Relaxed structures from a DFT study of gaseous HfCl4(NHMe2); name: tetrachloro(dimethylamine)hafnium

They can include metastable forms and fragments. An ion may have rearranged or come apart. Learned potentials proposed many of the starting structures.

The neutral form of HfCl4(NHMe2) (2 C, 4 Cl, 7 H, 1 Hf and 1 N atoms, singlet), relaxed in ωB97X-D3(BJ):
15
pbc="F F F"
Hf 1.597 1.047 -0.319
Cl 3.381 2.363 -1.085
Cl 0.391 1.022 -2.347
Cl 0.935 2.43 1.466
Cl 2.848 -0.827 0.361
C -0.389 -1.606 -0.261
N -0.261 -0.299 0.42
C -1.564 0.402 0.429
H -1.193 -2.207 0.194
H -0.629 -1.43 -1.318
H 0.558 -2.155 -0.196
H 0 -0.479 1.388
H -2.348 -0.237 0.87
H -1.841 0.644 -0.606
H -1.484 1.331 1.005

The cation of HfCl4(NHMe2) (2 C, 4 Cl, 7 H, 1 Hf and 1 N atoms, charge +1, doublet), relaxed in ωB97X-D3(BJ):
15
pbc="F F F"
Hf 2.556 1.809 -0.239
Cl 2.451 4.096 -0.353
Cl 1.63 1.042 1.786
Cl 4.684 1.002 -0.509
Cl 1.092 0.837 -1.777
C -0.67 -2.005 0.073
N -0.853 -0.62 0.387
C -2.021 0.128 0.026
H -0.202 -2.517 0.929
H -1.624 -2.468 -0.207
H 0.038 -2.068 -0.778
H -0.083 -0.129 0.86
H -2.877 -0.247 0.621
H -2.255 -0.056 -1.037
H -1.865 1.196 0.218

The anion of HfCl4(NHMe2) (2 C, 4 Cl, 7 H, 1 Hf and 1 N atoms, charge -1, doublet), relaxed in ωB97X-D3(BJ):
15
pbc="F F F"
Hf 1.531 1.2 -0.342
Cl 3.607 1.721 -1.475
Cl 2.669 -0.086 1.439
Cl 0.187 1.392 -2.376
Cl 0.307 2.649 1.272
C -0.084 -1.627 -0.063
N -0.296 -0.246 0.382
C -1.677 0.189 0.14
H -0.831 -2.32 0.374
H -0.169 -1.659 -1.16
H 0.926 -1.949 0.223
H -0.1 -0.183 1.378
H -2.405 -0.479 0.639
H -1.864 0.184 -0.942
H -1.801 1.214 0.51

The neutral form of HfCl3(NHMe2) (2 C, 3 Cl, 7 H, 1 Hf and 1 N atoms, doublet), relaxed in ωB97X-D3(BJ):
14
pbc="F F F"
Hf -1.123 1.278 1.085
Cl -0.229 -0.23 2.694
Cl -2.763 1.274 -0.645
Cl -1.169 3.404 2.076
C -0.397 -1.382 -0.562
N 0.087 0.013 -0.477
C 1.553 0.076 -0.312
H 0.088 -1.92 -1.392
H -0.171 -1.894 0.383
H -1.485 -1.38 -0.72
H -0.159 0.475 -1.349
H 1.877 1.127 -0.3
H 1.823 -0.384 0.648
H 2.069 -0.456 -1.128

The cation of HfCl3(NHMe2) (2 C, 3 Cl, 7 H, 1 Hf and 1 N atoms, charge +1, singlet), relaxed in ωB97X-D3(BJ):
14
pbc="F F F"
Hf -1.136 1.047 1.07
Cl -0.683 -0.245 2.909
Cl -3.267 0.879 0.251
Cl -0.318 3.184 1.138
C -0.374 -1.313 -0.732
N 0.081 0.096 -0.518
C 1.532 0.172 -0.161
H 0.245 -1.796 -1.503
H -0.271 -1.871 0.209
H -1.425 -1.317 -1.053
H -0.049 0.601 -1.397
H 1.837 1.224 -0.076
H 1.693 -0.34 0.798
H 2.137 -0.322 -0.935

The anion of HfCl3(NHMe2) (2 C, 3 Cl, 7 H, 1 Hf and 1 N atoms, charge -1, singlet), relaxed in ωB97X-D3(BJ):
14
pbc="F F F"
Hf -1.061 1.386 1.082
Cl 0.308 0.157 2.684
Cl -2.281 1.742 -1.024
Cl -2.1 3.023 2.501
C -0.465 -1.368 -0.477
N 0.132 -0.027 -0.479
C 1.595 -0.062 -0.415
H -0.078 -1.986 -1.31
H -0.234 -1.86 0.478
H -1.558 -1.278 -0.563
H -0.161 0.462 -1.321
H 1.978 0.969 -0.435
H 1.901 -0.517 0.536
H 2.023 -0.64 -1.257
